Relaxed structures from a DFT study of antisite disorder in HfAl (Cmcm); long-range order parameter 0.75, where 1 is ordered and 0 random

They can include metastable forms, forms that only their symmetry keeps from distorting, and reference structures, such as a clean host or a free molecule. Many lattices were held, and may come from another functional. Learned potentials proposed many of the starting structures, and made any amorphous part.

A periodic cell (96 Al and 96 Hf atoms), relaxed in PBEsol with the lattice free:
192
Lattice="-6.182 10.8589 8.8063 6.1989 10.9024 -8.8487 -12.4036 0.0062 -8.8448" pbc="T T T"
Hf -6.095 8.919 -14.455
Hf -4.977 11.701 -14.524
Al -7.844 11.697 -14.399
Hf -7.607 7.315 -12.36
Hf -3.147 12.743 -12.378
Al -9.206 4.804 -12.299
Al -7.644 10.185 -12.285
Hf -4.631 10.118 -12.174
Al -1.556 10.2 -12.17
Hf -9.389 12.605 -12.23
Hf -6.271 12.852 -12.188
Al -9.09 15.464 -12.232
Hf -10.847 3.846 -10.215
Hf -9.331 9.168 -10.182
Al -9.169 6.305 -10.112
Hf -10.817 14.471 -10.113
Al -9.394 17.044 -10.142
Al -6.283 6.145 -9.992
Hf -6.212 9.001 -10.037
Al -10.927 11.64 -9.998
Al -7.718 11.624 -10.031
Al -7.784 14.303 -9.956
Hf -3.093 8.982 -9.947
Hf -0.071 9.143 -9.894
Al 1.492 11.611 -9.874
Al -4.789 11.689 -9.9
Hf -1.892 11.756 -9.948
Hf -4.715 14.523 -9.947
Hf -6.585 17.081 -9.913
Hf -4.599 7.18 -7.854
Al -12.396 2.241 -7.784
Hf -9.276 4.675 -7.838
Al -6.254 4.681 -7.76
Al -3.019 4.667 -7.813
Al -12.29 4.834 -7.793
Hf -10.726 7.338 -7.838
Al -1.567 7.458 -7.793
Hf -7.754 10.004 -7.808
Al -10.775 10.135 -7.768
Al -4.626 10.064 -7.766
Hf -9.264 12.679 -7.784
Hf -0.106 12.741 -7.808
Al -9.187 15.512 -7.801
Al -3.018 15.627 -7.753
Hf -10.67 18.073 -7.834
Al -10.741 20.891 -7.835
Hf -7.718 7.171 -7.65
Hf 1.442 7.31 -7.716
Al 4.859 10.143 -7.676
Al -1.667 10.185 -7.731
Al 1.475 10.16 -7.709
Hf -12.35 12.678 -7.662
Hf 3.039 12.656 -7.71
Al -3.203 12.974 -7.737
Al -12.075 15.499 -7.747
Al -6.308 15.457 -7.678
Al -7.682 18.421 -7.652
Hf -9.174 1.727 -7.58
Hf -6.207 12.606 -7.562
Hf -4.765 18.001 -7.646
Hf -13.875 3.637 -5.692
Hf -9.187 20.023 -5.662
Hf -4.575 3.564 -5.628
Al -3.038 6.093 -5.629
Al -0.159 6.148 -5.588
Al -12.324 6.234 -5.621
Hf -3.08 8.954 -5.601
Hf -0.067 9.035 -5.64
Hf -12.353 9.095 -5.552
Al -10.762 11.545 -5.55
Al -4.389 11.612 -5.557
Al -1.528 11.669 -5.572
Hf -13.825 14.584 -5.636
Al -12.134 16.974 -5.588
Al -9.157 17.042 -5.551
Al -7.441 0.763 -5.542
Hf -7.733 3.61 -5.507
Hf -10.837 3.685 -5.531
Al -9.313 6.173 -5.491
Al -6.1 6.181 -5.524
Hf -9.271 9.002 -5.466
Hf -6.109 9.129 -5.478
Hf 3.062 9.182 -5.548
Al -7.842 11.547 -5.509
Al -13.95 11.66 -5.54
Al 1.355 11.657 -5.529
Al -10.777 14.176 -5.533
Hf -7.759 14.367 -5.459
Al -1.568 14.384 -5.548
Hf -4.591 14.529 -5.549
Hf 1.425 14.514 -5.511
Al -3.028 17.044 -5.519
Al -0.212 17.128 -5.545
Al -6.384 17.006 -5.445
Hf -6.112 19.89 -5.446
Hf -13.973 7.3 -3.534
Al -1.545 7.299 -3.513
Hf -6.11 12.601 -3.513
Hf -12.382 12.686 -3.453
Hf -15.516 12.791 -3.473
Al -6.094 4.668 -3.358
Al -12.453 4.758 -3.422
Hf -10.938 7.283 -3.361
Hf -4.511 7.333 -3.423
Hf 1.427 7.261 -3.388
Al -13.958 10.143 -3.385
Al 1.37 10.118 -3.358
Al -10.821 10.156 -3.367
Al -12.288 15.526 -3.388
Al -9.364 15.471 -3.405
Hf 1.478 18.058 -3.438
Al -3.133 4.646 -3.331
Al -9.36 4.706 -3.316
Al -0.228 4.726 -3.339
Al -7.707 10.077 -3.345
Hf -1.576 10.085 -3.323
Al -4.517 10.172 -3.313
Hf -9.275 12.618 -3.253
Hf -3.051 12.816 -3.298
Al 0.022 12.879 -3.33
Al -6.151 15.459 -3.303
Al -3.012 15.62 -3.269
Al -0.213 15.58 -3.349
Hf -10.704 18.064 -3.27
Hf -4.682 18.053 -3.321
Al -7.721 18.395 -3.327
Hf -6.186 1.792 -3.169
Hf -7.725 7.166 -3.246
Hf -1.575 18.186 -3.158
Al -4.561 20.941 -3.225
Hf -3.111 1.796 -3.094
Hf -13.963 14.396 -1.275
Hf -7.765 3.806 -1.196
Al -6.027 6.17 -1.15
Hf -2.976 6.359 -1.159
Hf -12.324 9.045 -1.188
Hf -6.111 8.967 -1.242
Hf -9.275 9.095 -1.244
Al -13.942 11.593 -1.188
Al -7.526 11.568 -1.184
Al -11.046 11.667 -1.16
Hf -7.718 14.382 -1.188
Al -9.066 16.987 -1.183
Al -6.286 17.057 -1.159
Hf 0.103 19.888 -1.165
Al -9.545 6.203 -1.137
Al -0.07 6.21 -1.146
Hf -15.321 8.997 -1.077
Al -4.716 11.671 -1.097
Hf -1.486 11.784 -1.118
Hf -4.587 14.513 -1.076
Hf -10.795 14.563 -1.12
Al 0.091 17.027 -1.117
Al -1.441 0.735 -0.974
Hf -4.688 3.573 -1.016
Hf -1.53 3.571 -0.984
Hf -0.076 9 -1.003
Hf -17.032 11.806 -1.03
Al -3.122 17.113 -1.03
Hf -1.537 14.673 -0.912
Hf -3.059 19.992 -0.943
Hf -3.162 9.228 -0.801
Hf -9.244 12.663 0.827
Hf -7.84 7.229 0.881
Al -7.702 10.017 1.009
Al -12.348 12.854 1.019
Al -6.194 12.906 1.048
Al -6.24 15.588 1.021
Al -6.338 4.71 1.124
Al -3.184 4.688 1.119
Al -13.639 10.196 1.073
Hf -1.4 18.01 1.111
Hf -4.729 7.256 1.196
Hf -1.614 7.255 1.214
Hf -10.66 10.087 1.152
Al -4.948 10.175 1.187
Al -1.496 10.177 1.194
Hf -3.174 12.665 1.181
Al -3.185 15.593 1.171
Hf -3.177 9.083 3.241
Hf -7.807 11.618 3.225
Hf -7.776 14.425 3.168
Al -3.113 17.159 3.243
Al -3.162 6.114 3.308
Al -4.785 11.636 3.335
Hf -4.743 14.516 3.326
Hf -9.262 8.936 3.432
Al -10.797 11.595 3.437
Hf -6.237 9.063 3.538
Hf -6.234 12.656 5.538
Al -7.819 10.139 5.638
Al -4.49 10.109 5.576

A periodic cell (96 Al and 96 Hf atoms), relaxed in PBEsol with the lattice free:
192
Lattice="6.1804 0.0034 -13.2517 12.3978 0.0611 8.8534 -1.6091 -16.3514 -0.0274" pbc="T T T"
Al 6.301 -6.23 -12.156
Al 6.126 -8.911 -12.1
Hf 4.598 -14.503 -11.964
Al 4.736 -11.679 -12.032
Hf 4.637 -7.321 -10.029
Al 9.359 -4.69 -9.952
Al 6.286 -15.641 -9.874
Al 9.172 -15.591 -9.937
Hf 9.241 -12.744 -9.855
Al 4.82 -10.149 -9.86
Al 7.631 -10.1 -9.877
Al 5.98 -4.742 -9.886
Hf 6.235 -12.771 -9.836
Hf 7.746 -7.214 -9.828
Hf 9.274 -1.868 -9.828
Hf 6.167 -1.838 -9.806
Hf 4.584 -14.561 -7.845
Hf 3.093 -9.057 -7.763
Hf 7.671 -3.734 -7.83
Hf 10.791 -14.531 -7.651
Al 4.678 -11.634 -7.692
Al 7.763 -11.619 -7.666
Al 10.839 -11.646 -7.689
Hf 12.428 -9.056 -7.718
Al 6.057 -6.262 -7.704
Al 3.256 -6.167 -7.737
Al 9.392 -6.144 -7.724
Al 12.335 -6.149 -7.734
Hf 10.836 -3.532 -7.705
Al 4.666 -3.424 -7.656
Al 7.774 -0.805 -7.658
Al 4.549 -0.737 -7.695
Al 10.914 -0.727 -7.672
Hf 7.731 -14.533 -7.634
Hf 9.284 -9.02 -7.595
Hf 6.168 -9.112 -7.54
Hf 3.111 -12.801 -5.644
Hf 12.546 -12.745 -5.587
Hf 14.155 -10.07 -5.579
Hf 7.758 -7.239 -5.627
Al 3.077 -15.641 -5.526
Al 9.222 -15.574 -5.458
Al 12.417 -15.576 -5.477
Hf 6.021 -15.464 -5.487
Hf 15.473 -15.523 -5.511
Hf 6.132 -12.558 -5.459
Al 4.435 -10.159 -5.484
Al 7.76 -10.157 -5.473
Al 10.968 -10.165 -5.493
Hf 10.87 -7.284 -5.461
Al 13.907 -7.29 -5.545
Al 6.198 -4.705 -5.498
Al 15.336 -4.712 -5.483
Al 3.252 -4.637 -5.542
Al 9.24 -4.603 -5.535
Al 12.326 -4.635 -5.464
Hf 6.206 -1.894 -5.521
Hf 9.288 -12.71 -5.42
Hf 4.546 -7.338 -5.417
Hf 3.106 -1.783 -5.431
Hf 12.415 -1.761 -5.377
Hf 15.51 -1.843 -5.441
Hf 9.312 -1.717 -5.43
Hf 1.387 -14.695 -3.466
Hf 1.497 -3.61 -3.495
Hf 14.199 -11.669 -3.384
Hf 6.129 -9.134 -3.357
Hf 17.028 -3.705 -3.392
Hf 7.659 -14.513 -3.259
Hf 10.861 -14.503 -3.276
Hf 13.919 -14.502 -3.257
Al 1.691 -11.881 -3.297
Al 4.475 -11.616 -3.295
Al 7.686 -11.649 -3.296
Al 11 -11.64 -3.338
Hf 9.304 -9.162 -3.345
Hf 12.416 -8.957 -3.258
Al 6.185 -6.284 -3.331
Al 2.884 -6.161 -3.315
Al 15.307 -6.18 -3.29
Al 12.4 -6.093 -3.282
Al 7.699 -3.367 -3.319
Al 10.924 -3.351 -3.276
Al 4.692 -0.775 -3.324
Hf 4.427 -14.47 -3.16
Hf 2.949 -9 -3.209
Hf 9.105 -6.148 -3.241
Hf 13.931 -3.543 -3.179
Al 17.053 -0.779 -3.216
Al 7.679 -0.679 -3.24
Al 10.88 -0.661 -3.229
Al 14.021 -0.71 -3.221
Hf 15.573 -9.012 -3.119
Hf 4.655 -3.727 -3.149
Hf 3.019 -1.872 -1.301
Al -0.117 -15.694 -1.239
Hf 9.299 -12.671 -1.2
Al 1.278 -10.295 -1.174
Al 7.671 -10.234 -1.166
Al 10.845 -10.143 -1.153
Al 7.616 -7.627 -1.22
Hf 10.815 -7.253 -1.168
Hf 4.52 -7.147 -1.184
Al 6.561 -4.75 -1.192
Al 9.41 -4.402 -1.163
Al 2.692 -15.63 -1.077
Al 12.42 -15.551 -1.071
Al 15.329 -15.574 -1.051
Al 6.088 -15.522 -1.108
Al 9.232 -15.511 -1.121
Al 2.981 -12.94 -1.087
Hf 6.009 -12.664 -1.111
Hf 12.435 -12.663 -1.089
Al 4.528 -10.068 -1.145
Al 13.903 -10.043 -1.074
Al 1.45 -7.439 -1.145
Al 2.821 -4.692 -1.148
Al 15.603 -4.678 -1.083
Al 12.325 -4.579 -1.088
Al 15.516 -1.981 -1.121
Hf 6.125 -1.748 -1.068
Hf 9.28 -1.613 -1.055
Hf -0.028 -12.932 -1.01
Hf 15.538 -12.598 -0.967
Hf 13.904 -7.076 -0.956
Hf 12.441 -1.732 -1.034
Hf 2.887 -8.969 0.946
Hf 9.055 -6.246 0.882
Hf 4.559 -3.673 0.863
Hf 4.427 -14.504 0.97
Hf 7.636 -14.487 1.048
Hf 10.816 -14.467 1
Al 4.42 -11.611 1.017
Al 7.702 -11.637 1.013
Al 10.812 -11.607 0.997
Hf 9.203 -9.157 1.024
Hf 6.111 -9.023 0.955
Hf 12.331 -8.924 1.014
Al 2.936 -6.159 1.048
Al 6.148 -6.159 1.02
Al 1.517 -11.628 1.136
Al 13.941 -11.501 1.126
Al 12.162 -6.051 1.088
Hf 13.967 -3.652 1.127
Hf 7.692 -3.476 1.072
Hf 10.804 -3.412 1.084
Hf 1.527 -0.798 1.099
Al 4.523 -0.792 1.116
Al 14.095 -0.745 1.094
Al 7.651 -0.618 1.073
Al 10.863 -0.597 1.067
Al 1.479 -14.389 1.241
Hf 13.9 -14.426 1.169
Hf 1.459 -3.662 1.273
Al 12.24 -15.589 3.221
Al 6.007 -15.477 3.225
Al 9.288 -15.506 3.214
Hf 12.362 -12.712 3.155
Hf 6.102 -12.608 3.193
Hf 9.295 -12.616 3.153
Al 7.598 -10.121 3.201
Al 10.859 -10.129 3.156
Hf 4.601 -7.174 3.203
Hf 13.905 -7 3.16
Al 6.091 -4.664 3.245
Hf 9.245 -4.619 3.24
Hf 12.366 -1.808 3.185
Hf 9.279 -1.65 3.152
Hf 4.482 -10.011 3.28
Hf 7.651 -7.299 3.28
Hf 10.848 -7.285 3.277
Al 12.263 -4.625 3.281
Hf 6.181 -1.809 3.263
Hf 13.734 -9.955 3.459
Hf 7.693 -14.457 5.343
Hf 9.308 -9.031 5.337
Hf 10.773 -14.39 5.424
Al 7.89 -11.628 5.384
Al 10.856 -0.7 5.438
Al 13.777 -0.705 5.445
Hf 11.171 -11.418 5.545
Al 12.374 -6.076 5.497
Hf 7.677 -3.625 5.472
Hf 7.828 -0.767 5.531
Al 12.315 -8.672 5.593
Al 9.197 -6.195 5.556
Hf 10.75 -3.601 5.584
Al 9.391 -12.745 7.541
Al 12.44 -4.718 7.713
Hf 12.359 -1.888 7.675
Hf 10.764 -7.215 7.813
Al 10.85 -10.115 7.929

A periodic cell (96 Al and 96 Hf atoms), relaxed in PBEsol with the lattice free:
192
Lattice="9.2857 10.9039 -0.0171 -4.6407 5.4296 13.2905 9.2571 -10.89 8.8643" pbc="T T T"
Al 1.314 -0.713 1.091
Hf 7.768 7.179 1.098
Hf 2.917 1.836 1.163
Al 6.144 4.733 1.186
Hf 3.038 -1.776 3.169
Al 7.705 11.535 3.246
Al 1.39 0.67 3.276
Al 4.613 0.791 3.256
Hf 1.356 3.545 3.281
Hf 4.521 3.732 3.328
Hf 7.767 3.666 3.273
Al 6.198 6.167 3.326
Al 9.37 6.216 3.315
Al 12.227 6.279 3.314
Al 6.162 8.812 3.327
Hf 9.237 9.025 3.426
Hf 2.978 1.883 5.327
Hf 4.673 -3.611 5.45
Hf 7.803 -3.612 5.406
Al 4.58 -0.74 5.41
Al 2.785 4.807 5.415
Al 6.071 -6.261 5.507
Al 7.685 -0.722 5.484
Al 11.032 -0.652 5.541
Hf -0.034 1.645 5.474
Hf 6.091 1.851 5.457
Hf 12.425 1.977 5.494
Al 6.243 4.736 5.455
Al 9.201 4.71 5.528
Al 12.444 4.791 5.533
Hf 4.556 7.212 5.474
Hf 7.742 7.28 5.475
Al 7.593 10.121 5.513
Al 1.765 -0.82 5.56
Hf 9.319 1.783 5.552
Hf 10.798 7.216 5.614
Hf 4.464 3.785 7.413
Hf 3.064 9.155 7.531
Hf 7.737 -7.421 7.569
Hf 9.374 -1.682 7.613
Hf 1.406 3.463 7.568
Al 2.84 6.283 7.638
Hf 9.287 9.074 7.631
Hf 9.3 -4.613 7.739
Al 13.793 0.726 7.749
Hf 4.323 0.793 7.682
Al 7.641 0.757 7.652
Al -1.586 3.647 7.685
Hf 7.667 3.604 7.679
Hf 10.807 3.74 7.656
Al -0.037 6.135 7.684
Al 6.209 6.226 7.656
Al 9.188 6.214 7.74
Al 12.484 6.178 7.747
Hf 4.579 11.703 7.739
Hf 6.333 -4.675 7.768
Al 3.072 -2.051 7.786
Al 12.389 -1.959 7.779
Hf 6.13 -1.742 7.756
Al 1.444 0.709 7.782
Al 10.963 0.884 7.752
Hf 13.895 3.584 7.768
Hf 7.765 11.755 7.766
Hf 6.137 9.098 7.881
Hf 10.88 -3.5 9.847
Hf 15.537 1.754 9.8
Hf 9.233 1.895 9.817
Al 9.222 -8.998 9.856
Al 10.853 -0.673 9.923
Al 7.858 -0.634 9.871
Hf 6.135 1.667 9.894
Hf 6.009 4.553 9.929
Al 9.269 4.718 9.934
Hf 4.587 7.21 9.855
Hf 10.844 7.239 9.912
Al 6.109 -6.319 9.955
Hf 8.991 -6.216 10.003
Al 12.188 -6.161 10.008
Hf 4.646 -3.683 10.014
Hf 7.836 -3.408 9.99
Al 16.894 -0.872 9.967
Al 1.615 -0.802 9.983
Al 4.489 -0.763 9.957
Al 13.907 -0.801 9.951
Hf -0.065 4.574 9.989
Hf 2.974 4.677 9.953
Al 12.276 4.661 9.954
Hf 7.678 7.217 10.009
Al 1.595 10.019 10.02
Al 4.485 10.077 10.034
Al 7.817 10.121 10.014
Hf 6.218 12.735 10.015
Hf 13.877 -3.643 10.068
Hf 12.431 1.824 10.102
Hf 3.088 1.854 10.097
Hf 1.462 7.217 10.151
Hf 0.036 1.714 10.271
Hf 6.247 -1.721 11.987
Al 14.102 0.741 12.119
Al 7.761 0.827 12.129
Al 10.61 0.813 12.118
Hf 7.746 3.703 12.141
Hf 6.176 9.019 12.138
Hf 4.59 14.415 12.13
Al 7.67 -7.584 12.204
Hf 6.485 -4.729 12.166
Al 9.435 -4.567 12.219
Al 12.232 -4.59 12.153
Hf 3.198 -1.97 12.181
Hf 9.219 -1.766 12.203
Hf 12.351 -1.674 12.202
Hf 13.953 3.634 12.192
Hf 10.768 3.656 12.246
Al 12.401 6.11 12.163
Al -3.197 6.168 12.197
Al 6.151 6.197 12.212
Al 9.301 6.22 12.151
Hf 9.287 9.142 12.246
Al 1.418 11.62 12.228
Al 4.757 11.595 12.237
Al 1.671 0.68 12.272
Al 4.72 0.707 12.253
Hf -1.599 3.597 12.348
Hf 4.635 3.624 12.34
Al -0.093 6.161 12.304
Al 3.168 6.239 12.278
Al 7.564 11.624 12.265
Hf 1.548 3.607 12.368
Hf -0.003 9.019 12.417
Hf 3.084 9.145 12.395
Hf 12.362 1.726 14.181
Al 9.022 -6.213 14.264
Al 10.815 -3.295 14.317
Al 14.021 -0.776 14.302
Al 10.649 -0.609 14.331
Al 6.251 2.124 14.297
Hf 7.8 7.36 14.346
Hf 4.627 -3.769 14.412
Hf 7.72 -3.464 14.441
Al 4.782 -0.939 14.368
Al 7.659 -0.598 14.399
Hf -0.024 1.729 14.448
Hf 3.21 1.882 14.446
Hf 15.461 1.931 14.356
Al 9.346 2.051 14.359
Al 12.368 4.583 14.424
Al 0.014 4.698 14.45
Al 9.16 4.739 14.426
Hf 10.863 7.097 14.37
Hf 1.563 7.278 14.442
Al 4.77 10.122 14.44
Al 7.649 10.155 14.418
Al 6.123 12.933 14.426
Al 6.208 -6.139 14.476
Hf 1.792 -0.908 14.455
Al 3.105 4.749 14.479
Al 6.354 4.798 14.451
Hf 4.679 7.25 14.501
Hf 9.32 -1.902 16.515
Hf 4.917 0.785 16.494
Hf 9.252 9.165 16.539
Al 1.629 0.709 16.626
Al 10.763 0.718 16.629
Hf 10.74 3.538 16.618
Hf 1.547 3.601 16.581
Hf 4.779 3.733 16.631
Hf 13.994 3.671 16.644
Al 12.321 6.087 16.61
Al 3.078 6.227 16.643
Al 9.274 6.23 16.612
Al 6.316 6.262 16.623
Al 6.22 -4.671 16.662
Hf 3.183 -1.943 16.743
Hf 6.337 -1.819 16.728
Al 7.958 0.743 16.679
Al 7.715 3.509 16.667
Hf 6.207 9.101 16.731
Hf 4.616 -3.746 18.768
Al 4.737 -0.791 18.794
Al 9.364 1.913 18.84
Al 12.339 4.599 18.79
Al 9.127 4.71 18.803
Al 6.239 -6.211 18.883
Hf 7.72 -3.631 18.916
Al 7.98 -0.81 18.893
Hf 6.358 1.847 18.852
Hf 10.818 7.129 18.882
Hf 12.293 1.758 18.97
Hf 6.212 -1.842 21.003
Hf 10.743 3.636 20.96
Al 12.459 6.069 21.002
Al 7.866 0.703 21.073
